Relaxed structures from a DFT study of atomic O adsorbed on α-cristobalite SiO2(101) with 4.9 NH2 per nm²

They can include metastable forms and reference structures, such as a clean host or a free molecule. Learned potentials proposed many of the starting structures, and made any amorphous part.

A slab (H24N8O57Si32), relaxed in r2SCAN+rVV10 with the first 40 atoms held:
121
Lattice="12.8567 0 0 -2.0524 12.6918 0 0 0 26" pbc="T T F"
H 7.08 2.814 5
H 3.353 5.987 5
H -0.375 9.16 5
H 8.755 12.333 5
H 1.73 0.184 5.474
H 10.859 3.357 5.474
H 7.132 6.53 5.474
H 3.405 9.703 5.474
O 5.86 1.102 6.332
O 2.133 4.275 6.332
O 11.262 7.448 6.332
O 7.535 10.621 6.332
Si 6.589 2.542 6.355
Si 2.862 5.715 6.355
Si -0.866 8.888 6.355
Si 8.264 12.061 6.355
Si 2.254 0.294 6.843
O 9.267 0.518 6.773
Si 11.383 3.467 6.843
O 5.539 3.691 6.773
Si 7.656 6.64 6.843
O 1.812 6.864 6.773
Si 3.929 9.813 6.843
O 10.941 10.037 6.773
O 0 2.816 6.898
O 9.129 5.989 6.898
O 5.402 9.162 6.898
O 1.675 12.335 6.898
Si 5.232 0.017 7.345
O 2.383 1.84 7.29
Si 1.505 3.19 7.345
O 11.512 5.013 7.29
Si 10.634 6.363 7.345
O 7.785 8.186 7.29
Si 6.907 9.536 7.345
O 4.058 11.358 7.29
O 7.806 2.577 7.414
O 4.078 5.75 7.414
O 0.351 8.923 7.414
O 9.48 12.096 7.414
Si 9.104 1.721 7.848
Si 5.375 4.889 7.844
O 10.409 2.674 7.865
O 6.678 5.847 7.865
Si 1.651 8.062 7.854
O 2.952 9.021 7.864
Si 10.779 11.239 7.852
O -0.774 12.192 7.865
O 5.263 0.672 8.814
O 1.54 3.837 8.82
O 10.673 7.01 8.819
O 6.9 10.159 8.839
O 8.907 1.157 9.349
O 5.177 4.275 9.325
O 1.484 7.471 9.35
O 10.575 10.685 9.356
Si 4.654 0.478 10.289
O 0.161 2.22 10.347
Si 0.94 3.637 10.298
O 9.258 5.392 10.316
Si 10.056 6.799 10.289
Si 6.309 9.968 10.327
O 1.806 11.764 10.337
O 5.491 8.574 10.396
O 3.644 1.692 10.621
O -0.076 4.847 10.626
O 9.046 8.014 10.616
O 5.321 11.19 10.702
Si 9.486 1.366 10.845
Si 5.765 4.484 10.815
Si 2.015 7.696 10.866
Si -1.72 10.872 10.863
O 10.949 0.704 10.98
O 7.228 3.825 10.964
O -0.248 10.232 10.998
O 5.917 6.062 11.131
O 3.475 7.032 11.07
O 2.12 9.266 11.206
O 9.623 2.925 11.252
O -1.602 12.427 11.295
O 5.864 0.521 11.357
Si 12.466 1.116 11.393
O 2.14 3.677 11.38
Si 8.738 4.277 11.366
O 11.242 6.811 11.385
Si 5.018 7.378 11.374
O 7.517 9.968 11.402
Si 1.282 10.634 11.372
Si 3.449 2.809 11.786
Si -0.294 5.962 11.789
Si 8.841 9.118 11.79
Si 5.117 12.364 11.805
O 8.479 0.624 11.873
O 4.758 3.768 11.863
O 0.992 6.945 11.874
O 10.134 10.093 11.874
N 8.934 4.927 12.932
O 5.351 7.736 12.949
N 1.533 11.256 12.944
N -0.18 1.765 12.959
H -0.366 2.756 13.086
H 8.759 5.921 13.055
H 1.296 12.232 13.102
N 3.206 2.058 13.298
N -0.537 5.204 13.299
N 8.613 8.35 13.296
N 4.385 8.728 13.413
N 4.869 11.732 13.375
H 4.903 9.611 13.46
H 2.232 1.948 13.56
H 11.348 5.101 13.571
H 7.654 8.207 13.588
H 3.885 11.605 13.597
H 12.318 1.242 13.744
H 8.551 4.412 13.712
H 1.233 10.694 13.727
H 3.762 2.366 14.081
H 0.038 5.48 14.078
H 9.201 8.607 14.072
H 5.345 12.205 14.128
H 4.218 8.438 14.372

A slab (H24N8O57Si32), relaxed in r2SCAN+rVV10 with the first 40 atoms held:
121
Lattice="12.8567 0 0 -2.0524 12.6918 0 0 0 26" pbc="T T F"
H 7.08 2.814 5
H 3.353 5.987 5
H -0.375 9.16 5
H 8.755 12.333 5
H 1.73 0.184 5.474
H 10.859 3.357 5.474
H 7.132 6.53 5.474
H 3.405 9.703 5.474
O 5.86 1.102 6.332
O 2.133 4.275 6.332
O 11.262 7.448 6.332
O 7.535 10.621 6.332
Si 6.589 2.542 6.355
Si 2.862 5.715 6.355
Si -0.866 8.888 6.355
Si 8.264 12.061 6.355
Si 2.254 0.294 6.843
O 9.267 0.518 6.773
Si 11.383 3.467 6.843
O 5.539 3.691 6.773
Si 7.656 6.64 6.843
O 1.812 6.864 6.773
Si 3.929 9.813 6.843
O 10.941 10.037 6.773
O 0 2.816 6.898
O 9.129 5.989 6.898
O 5.402 9.162 6.898
O 1.675 12.335 6.898
Si 5.232 0.017 7.345
O 2.383 1.84 7.29
Si 1.505 3.19 7.345
O 11.512 5.013 7.29
Si 10.634 6.363 7.345
O 7.785 8.186 7.29
Si 6.907 9.536 7.345
O 4.058 11.358 7.29
O 7.806 2.577 7.414
O 4.078 5.75 7.414
O 0.351 8.923 7.414
O 9.48 12.096 7.414
Si 5.37 4.895 7.837
Si 9.105 1.719 7.852
O 10.407 2.676 7.868
O 6.686 5.833 7.87
Si 1.65 8.065 7.853
O 2.954 9.02 7.864
Si 10.778 11.237 7.853
O -0.774 12.192 7.864
O 5.273 0.649 8.825
O 1.554 3.827 8.822
O 10.659 6.981 8.831
O 6.961 10.179 8.825
O 5.099 4.323 9.325
O 8.911 1.18 9.368
O 1.463 7.491 9.351
O 10.578 10.669 9.351
Si 4.699 0.365 10.302
O 0.242 2.117 10.314
Si 0.987 3.554 10.303
Si 10.165 6.716 10.34
O 5.704 8.402 10.25
Si 6.397 9.865 10.305
O 1.878 11.635 10.309
O 9.425 5.26 10.363
O 3.67 1.546 10.688
O -0.056 4.717 10.685
O 9.081 7.838 10.734
O 5.327 11.009 10.704
O 7.209 3.786 10.774
Si 5.726 4.45 10.796
Si 2.07 7.636 10.847
Si 9.49 1.265 10.876
O 3.566 7.039 10.911
O -0.222 10.169 10.948
Si -1.703 10.805 10.859
O 10.984 0.686 10.962
Si 8.694 4.162 11.252
O 5.929 5.979 11.286
O 11.424 6.802 11.329
O 2.141 9.181 11.32
O -1.589 12.351 11.329
O 5.919 0.378 11.359
Si 12.511 1.059 11.388
O 9.542 2.814 11.411
O 2.207 3.586 11.363
Si 5.082 7.379 11.355
O 7.602 9.916 11.383
Si 1.295 10.562 11.377
Si 3.485 2.702 11.813
Si -0.194 5.877 11.823
Si 8.876 9.014 11.834
Si 5.143 12.179 11.817
O 8.526 0.423 11.858
O 4.817 3.638 11.856
O 1.147 6.788 11.863
O 10.166 10.005 11.857
H 7.657 5.589 12.829
N -0.143 1.742 12.937
N 8.43 4.906 12.89
N 5.197 7.957 12.947
N 1.494 11.236 12.932
H -0.318 2.737 13.06
H 4.736 8.839 13.143
H 1.297 12.225 13.059
N 3.229 2.007 13.346
N -0.442 5.173 13.347
O 9.604 5.549 13.298
H 6.153 8.019 13.29
N 8.561 8.235 13.31
N 4.87 11.539 13.363
H 9.066 7.346 13.452
H 2.253 1.911 13.604
H 8.131 4.211 13.585
H 11.431 5.116 13.617
H 3.903 11.432 13.644
H 12.376 1.23 13.738
H 1.147 10.712 13.722
H 3.781 2.328 14.125
H 0.137 5.489 14.11
H 5.472 11.771 14.134
H 8.541 8.773 14.164

A slab (H24N8O57Si32), relaxed in r2SCAN+rVV10 with the first 40 atoms held:
121
Lattice="12.8567 0 0 -2.0524 12.6918 0 0 0 26" pbc="T T F"
H 7.08 2.814 5
H 3.353 5.987 5
H -0.375 9.16 5
H 8.755 12.333 5
H 1.73 0.184 5.474
H 10.859 3.357 5.474
H 7.132 6.53 5.474
H 3.405 9.703 5.474
O 5.86 1.102 6.332
O 2.133 4.275 6.332
O 11.262 7.448 6.332
O 7.535 10.621 6.332
Si 6.589 2.542 6.355
Si 2.862 5.715 6.355
Si -0.866 8.888 6.355
Si 8.264 12.061 6.355
Si 2.254 0.294 6.843
O 9.267 0.518 6.773
Si 11.383 3.467 6.843
O 5.539 3.691 6.773
Si 7.656 6.64 6.843
O 1.812 6.864 6.773
Si 3.929 9.813 6.843
O 10.941 10.037 6.773
O 0 2.816 6.898
O 9.129 5.989 6.898
O 5.402 9.162 6.898
O 1.675 12.335 6.898
Si 5.232 0.017 7.345
O 2.383 1.84 7.29
Si 1.505 3.19 7.345
O 11.512 5.013 7.29
Si 10.634 6.363 7.345
O 7.785 8.186 7.29
Si 6.907 9.536 7.345
O 4.058 11.358 7.29
O 7.806 2.577 7.414
O 4.078 5.75 7.414
O 0.351 8.923 7.414
O 9.48 12.096 7.414
Si 9.104 1.72 7.851
O 10.41 2.672 7.867
Si 5.376 4.891 7.852
O 6.68 5.846 7.865
Si 1.65 8.064 7.852
O 2.951 9.023 7.865
Si 10.779 11.237 7.854
O -0.773 12.192 7.866
O 5.261 0.68 8.812
O 1.545 3.828 8.822
O 10.673 7.005 8.822
O 6.898 10.178 8.822
O 5.179 4.301 9.344
O 8.91 1.162 9.36
O 1.463 7.491 9.351
O 10.589 10.675 9.359
Si 4.657 0.454 10.281
O 0.186 2.182 10.344
Si 0.951 3.608 10.3
O 9.301 5.358 10.326
Si 10.081 6.777 10.301
Si 6.374 9.938 10.327
O 1.89 11.699 10.333
O 5.614 8.522 10.413
O 3.607 1.617 10.646
O -0.077 4.803 10.638
O 9.061 7.971 10.655
O 5.318 11.127 10.684
Si 5.758 4.48 10.846
Si 9.497 1.354 10.858
Si 2.049 7.655 10.853
Si -1.69 10.845 10.862
O 10.959 0.696 10.986
O 7.234 3.833 10.964
O 3.521 7.018 10.973
O -0.203 10.226 10.969
O 5.889 0.532 11.336
O 9.605 2.9 11.303
O 5.873 6.026 11.274
O 2.157 9.216 11.277
O 7.636 10.036 11.313
O -1.589 12.399 11.304
Si 12.482 1.09 11.398
O 2.156 3.65 11.377
Si 8.741 4.273 11.386
O 11.288 6.8 11.375
Si 5.035 7.408 11.444
Si 1.322 10.593 11.37
Si 5.135 12.341 11.707
Si 3.444 2.76 11.794
Si -0.266 5.932 11.794
Si 8.876 9.115 11.798
O 8.484 0.576 11.875
O 4.771 3.684 11.863
O 1.047 6.881 11.867
O 10.21 10.037 11.887
N 8.938 4.937 12.943
N 1.581 11.236 12.941
N -0.158 1.74 12.962
N 5.227 7.992 13.012
H -0.34 2.733 13.089
H 8.761 5.93 13.07
H 1.326 12.21 13.09
H 5.237 9.011 13.22
N 3.201 2.009 13.311
N -0.517 5.188 13.309
N 8.578 8.38 13.308
H 3.708 11.324 13.281
N 4.69 11.666 13.309
H 2.22 1.859 13.53
H 7.586 8.264 13.505
H 11.365 5.097 13.575
O 5.62 10.657 13.601
H 12.329 1.22 13.745
H 8.587 4.421 13.736
H 1.256 10.682 13.722
H 4.901 7.45 13.797
H 4.697 12.384 14.044
H 3.677 2.41 14.105
H 0.047 5.487 14.089
H 9.032 8.793 14.109

A slab (H24N8O57Si32), relaxed in r2SCAN+rVV10 with the first 40 atoms held:
121
Lattice="12.8567 0 0 -2.0524 12.6918 0 0 0 26" pbc="T T F"
H 7.08 2.814 5
H 3.353 5.987 5
H -0.375 9.16 5
H 8.755 12.333 5
H 1.73 0.184 5.474
H 10.859 3.357 5.474
H 7.132 6.53 5.474
H 3.405 9.703 5.474
O 5.86 1.102 6.332
O 2.133 4.275 6.332
O 11.262 7.448 6.332
O 7.535 10.621 6.332
Si 6.589 2.542 6.355
Si 2.862 5.715 6.355
Si -0.866 8.888 6.355
Si 8.264 12.061 6.355
Si 2.254 0.294 6.843
O 9.267 0.518 6.773
Si 11.383 3.467 6.843
O 5.539 3.691 6.773
Si 7.656 6.64 6.843
O 1.812 6.864 6.773
Si 3.929 9.813 6.843
O 10.941 10.037 6.773
O 0 2.816 6.898
O 9.129 5.989 6.898
O 5.402 9.162 6.898
O 1.675 12.335 6.898
Si 5.232 0.017 7.345
O 2.383 1.84 7.29
Si 1.505 3.19 7.345
O 11.512 5.013 7.29
Si 10.634 6.363 7.345
O 7.785 8.186 7.29
Si 6.907 9.536 7.345
O 4.058 11.358 7.29
O 7.806 2.577 7.414
O 4.078 5.75 7.414
O 0.351 8.923 7.414
O 9.48 12.096 7.414
Si 5.37 4.896 7.84
Si 9.105 1.72 7.853
O 10.407 2.677 7.868
O 6.685 5.836 7.871
Si 1.647 8.064 7.851
O 2.955 9.017 7.865
Si 10.778 11.236 7.855
O -0.774 12.191 7.863
O 5.279 0.651 8.826
O 1.551 3.827 8.822
O 10.67 6.983 8.827
O 6.965 10.162 8.83
O 5.1 4.337 9.334
O 1.444 7.486 9.344
O 8.913 1.187 9.372
O 10.578 10.669 9.352
Si 4.694 0.378 10.301
O 0.215 2.14 10.321
Si 0.972 3.57 10.301
Si 10.157 6.77 10.338
Si 6.407 9.914 10.32
O 1.888 11.642 10.312
O 9.383 5.331 10.384
O 5.678 8.468 10.354
O 3.657 1.558 10.669
O -0.062 4.746 10.67
O 9.112 7.937 10.69
O 5.352 11.088 10.662
O 7.197 3.824 10.803
Si 5.705 4.464 10.815
Si 2.058 7.633 10.834
Si 9.486 1.303 10.881
O 3.547 7.007 10.874
O -0.213 10.181 10.94
Si -1.696 10.814 10.858
O 10.97 0.705 10.986
Si 8.687 4.207 11.266
O 5.869 5.991 11.339
O 11.414 6.827 11.336
O 2.15 9.181 11.295
O -1.588 12.368 11.306
O 5.901 0.406 11.376
Si 12.504 1.069 11.394
O 9.549 2.862 11.382
O 2.189 3.593 11.366
Si 5.036 7.398 11.38
O 7.6 9.97 11.404
Si 1.304 10.561 11.37
Si 3.463 2.699 11.807
Si -0.207 5.893 11.82
Si 8.878 9.064 11.85
Si 5.143 12.221 11.808
O 8.503 0.493 11.876
O 4.795 3.637 11.863
O 1.138 6.804 11.87
O 10.19 10.023 11.873
N -0.131 1.737 12.947
N 8.434 4.926 12.912
H 7.683 5.633 12.851
N 1.505 11.223 12.932
N 5.153 8.042 12.952
H -0.308 2.73 13.08
H 5.019 9.044 13.062
H 1.299 12.211 13.057
N 3.206 1.992 13.332
N -0.449 5.17 13.336
O 9.622 5.525 13.34
N 4.881 11.5 13.325
N 8.567 8.374 13.358
H 2.23 1.893 13.593
H 8.104 4.229 13.591
H 11.419 5.097 13.591
H 9.063 7.512 13.592
H 7.591 8.319 13.621
H 3.912 11.414 13.61
H 12.388 1.215 13.743
H 4.696 7.553 13.708
H 1.133 10.699 13.712
H 3.771 2.278 14.115
H 0.103 5.509 14.109
H 5.488 11.716 14.099

A slab (H24N8O56Si32), relaxed in r2SCAN+rVV10 with the first 40 atoms held:
120
Lattice="12.8567 0 0 -2.0524 12.6918 0 0 0 26" pbc="T T F"
H 7.08 2.814 5
H 3.353 5.987 5
H -0.375 9.16 5
H 8.755 12.333 5
H 1.73 0.184 5.474
H 10.859 3.357 5.474
H 7.132 6.53 5.474
H 3.405 9.703 5.474
O 5.86 1.102 6.332
O 2.133 4.275 6.332
O 11.262 7.448 6.332
O 7.535 10.621 6.332
Si 6.589 2.542 6.355
Si 2.862 5.715 6.355
Si -0.866 8.888 6.355
Si 8.264 12.061 6.355
Si 2.254 0.294 6.843
O 9.267 0.518 6.773
Si 11.383 3.467 6.843
O 5.539 3.691 6.773
Si 7.656 6.64 6.843
O 1.812 6.864 6.773
Si 3.929 9.813 6.843
O 10.941 10.037 6.773
O 0 2.816 6.898
O 9.129 5.989 6.898
O 5.402 9.162 6.898
O 1.675 12.335 6.898
Si 5.232 0.017 7.345
O 2.383 1.84 7.29
Si 1.505 3.19 7.345
O 11.512 5.013 7.29
Si 10.634 6.363 7.345
O 7.785 8.186 7.29
Si 6.907 9.536 7.345
O 4.058 11.358 7.29
O 7.806 2.577 7.414
O 4.078 5.75 7.414
O 0.351 8.923 7.414
O 9.48 12.096 7.414
Si 9.104 1.719 7.85
Si 5.374 4.892 7.848
Si 10.78 11.24 7.845
O 10.408 2.674 7.866
O 6.682 5.842 7.865
Si 1.649 8.065 7.851
O 2.954 9.018 7.865
O -0.774 12.193 7.865
O 5.267 0.645 8.826
O 1.548 3.826 8.824
O 10.668 6.984 8.835
O 6.942 10.158 8.839
O 8.904 1.146 9.345
O 5.151 4.311 9.337
O 1.435 7.501 9.35
O 10.582 10.664 9.339
Si 4.673 0.402 10.302
O 0.183 2.156 10.316
Si 0.958 3.576 10.299
O 9.315 5.29 10.321
Si 10.085 6.711 10.31
O 5.589 8.455 10.286
Si 6.333 9.89 10.311
O 1.847 11.672 10.332
O 3.648 1.597 10.651
O -0.072 4.766 10.656
O 9.055 7.89 10.703
O 5.31 11.074 10.702
Si 9.485 1.281 10.848
Si 5.752 4.462 10.83
Si -1.704 10.833 10.841
O 10.965 0.649 10.947
O 7.222 3.798 10.895
O 3.493 7.017 10.942
Si 2.018 7.655 10.852
O -0.237 10.174 10.97
O 9.592 2.83 11.318
O 5.899 6.016 11.259
O 2.128 9.202 11.314
O -1.579 12.381 11.291
O 5.878 0.429 11.376
Si 12.478 1.065 11.37
O 2.154 3.599 11.384
Si 8.725 4.194 11.357
O 11.272 6.743 11.405
Si 5.015 7.372 11.362
O 7.524 9.909 11.42
Si 1.281 10.584 11.389
O 8.506 0.474 11.847
Si 3.461 2.731 11.801
Si -0.263 5.892 11.809
Si 8.851 9.064 11.795
O 10.132 10.057 11.83
Si 5.116 12.248 11.82
O 4.774 3.682 11.857
O 1.035 6.858 11.864
N -0.187 1.726 12.932
N 8.85 4.849 12.938
N 5.096 7.919 12.972
N 1.476 11.243 12.951
H -0.384 2.715 13.056
H 8.36 5.727 13.077
H 1.304 12.238 13.073
H 4.63 8.792 13.182
N 3.213 2.004 13.321
N -0.509 5.172 13.333
N 8.598 8.327 13.327
H 6.022 7.915 13.383
N 4.803 11.7 13.39
H 2.245 1.923 13.609
H 11.388 5.096 13.643
H 9.377 7.759 13.641
H 3.857 11.406 13.598
H 12.313 1.202 13.719
H 8.603 4.22 13.69
H 1.105 10.73 13.736
H 5.498 11.242 13.953
H 3.814 2.252 14.09
H 0.122 5.373 14.091
H 8.351 8.955 14.081
